Relaxed crystal structures

MgRhGa2 (Fm-3m), relaxed in r2SCAN:
{"group": "Fm-3m", "cell": {"a": 6.204}, "sites": [["Rh", "4a", 0, 0, 0], ["Mg", "4b", 0.5, 0.5, 0.5], ["Ga", "8c", 0.25, 0.25, 0.25]]}

MgRhGa2 (P21/c), relaxed in r2SCAN:
{"group": "P2_1/c", "cell": {"a": 5.206, "b": 7.411, "c": 8.158, "beta": 124.51}, "sites": [["Mg", "4e", 0.1918, 0.0474, 0.3046], ["Rh", "4e", 0.2857, 0.1017, 0.6917], ["Ga", "4e", 0.2209, 0.7284, 0.0837], ["Ga", "4e", 0.3699, 0.1332, 0.0309]]}

MgRh2Pb (Pmma), relaxed in r2SCAN:
{"group": "Pmma", "cell": {"a": 4.378, "b": 3.381, "c": 9.012}, "sites": [["Pb", "2e", 0.25, 0, 0.1433], ["Mg", "2e", 0.25, 0, 0.6174], ["Rh", "2f", 0.25, 0.5, 0.8776], ["Rh", "2f", 0.25, 0.5, 0.3835]]}

MgRhCd (Cmcm), relaxed in LDA:
{"group": "Cmcm", "cell": {"a": 3.175, "b": 13.571, "c": 4.402}, "sites": [["Mg", "4c", 0, 0.0643, 0.25], ["Rh", "4c", 0, 0.4062, 0.25], ["Cd", "4c", 0, 0.7378, 0.25]]}

MgRhTl (Cmcm), relaxed in r2SCAN:
{"group": "Cmcm", "cell": {"a": 3.081, "b": 18.26, "c": 4.375}, "sites": [["Mg", "4c", 0, 0.0587, 0.25], ["Rh", "4c", 0, 0.4381, 0.25], ["Tl", "4c", 0, 0.8105, 0.25]]}

MgRhTl (Pmma), relaxed in r2SCAN:
{"group": "Pmma", "cell": {"a": 4.342, "b": 3.106, "c": 9.15}, "sites": [["Tl", "2e", 0.25, 0, 0.1253], ["Mg", "2e", 0.25, 0, 0.6178], ["Rh", "2f", 0.25, 0.5, 0.3764]]}

Mg2Rh2Hg (Cmcm), relaxed in r2SCAN:
{"group": "Cmcm", "cell": {"a": 3.118, "b": 25.232, "c": 4.335}, "sites": [["Mg", "4c", 0, 0.0424, 0.25], ["Mg", "4c", 0, 0.8698, 0.25], ["Rh", "4c", 0, 0.4562, 0.25], ["Rh", "4c", 0, 0.6292, 0.25], ["Hg", "4c", 0, 0.2182, 0.25]]}

Mg2Rh2Hg (Cmcm), relaxed in r2SCAN:
{"group": "Cmcm", "cell": {"a": 3.205, "b": 22.634, "c": 4.433}, "sites": [["Rh", "4c", 0, 0.0437, 0.25], ["Rh", "4c", 0, 0.8497, 0.25], ["Mg", "4c", 0, 0.4492, 0.25], ["Mg", "4c", 0, 0.6345, 0.25], ["Hg", "4c", 0, 0.2361, 0.25]]}

Mg2Rh2Hg (Cmcm), relaxed in LDA:
{"group": "Cmcm", "cell": {"a": 3.168, "b": 22.157, "c": 4.374}, "sites": [["Rh", "4c", 0, 0.0437, 0.25], ["Rh", "4c", 0, 0.8488, 0.25], ["Mg", "4c", 0, 0.4487, 0.25], ["Mg", "4c", 0, 0.6356, 0.25], ["Hg", "4c", 0, 0.238, 0.25]]}

Mg5Rh2Pd (Immm), relaxed in LDA:
{"group": "Immm", "cell": {"a": 3.189, "b": 4.394, "c": 17.645}, "sites": [["Mg", "2a", 0, 0, 0], ["Pd", "2c", 0.5, 0.5, 0], ["Rh", "4j", 0.5, 0, 0.1269], ["Mg", "4j", 0.5, 0, 0.383], ["Mg", "4i", 0, 0, 0.2425]]}

Mg5Rh2Pd (Immm), relaxed in r2SCAN:
{"group": "Immm", "cell": {"a": 3.237, "b": 4.465, "c": 17.873}, "sites": [["Mg", "2a", 0, 0, 0], ["Pd", "2c", 0.5, 0.5, 0], ["Rh", "4j", 0.5, 0, 0.1271], ["Mg", "4j", 0.5, 0, 0.3828], ["Mg", "4i", 0, 0, 0.2422]]}

Mg5Rh2Pd (P4mm), relaxed in r2SCAN:
{"group": "P4mm", "cell": {"a": 3.169, "c": 13.163}, "sites": [["Rh", "1a", 0, 0, 0], ["Mg", "1b", 0.5, 0.5, 0.1098], ["Mg", "1a", 0, 0, 0.2696], ["Rh", "1b", 0.5, 0.5, 0.3751], ["Mg", "1a", 0, 0, 0.49], ["Pd", "1b", 0.5, 0.5, 0.6135], ["Mg", "1a", 0, 0, 0.7269], ["Mg", "1b", 0.5, 0.5, 0.8913]]}

Mg5Rh2Pd (I4/mmm), relaxed in r2SCAN:
{"group": "I4/mmm", "cell": {"a": 6.308, "c": 6.43}, "sites": [["Mg", "2a", 0, 0, 0], ["Pd", "2b", 0, 0, 0.5], ["Rh", "4c", 0, 0.5, 0], ["Mg", "8f", 0.25, 0.25, 0.25]]}
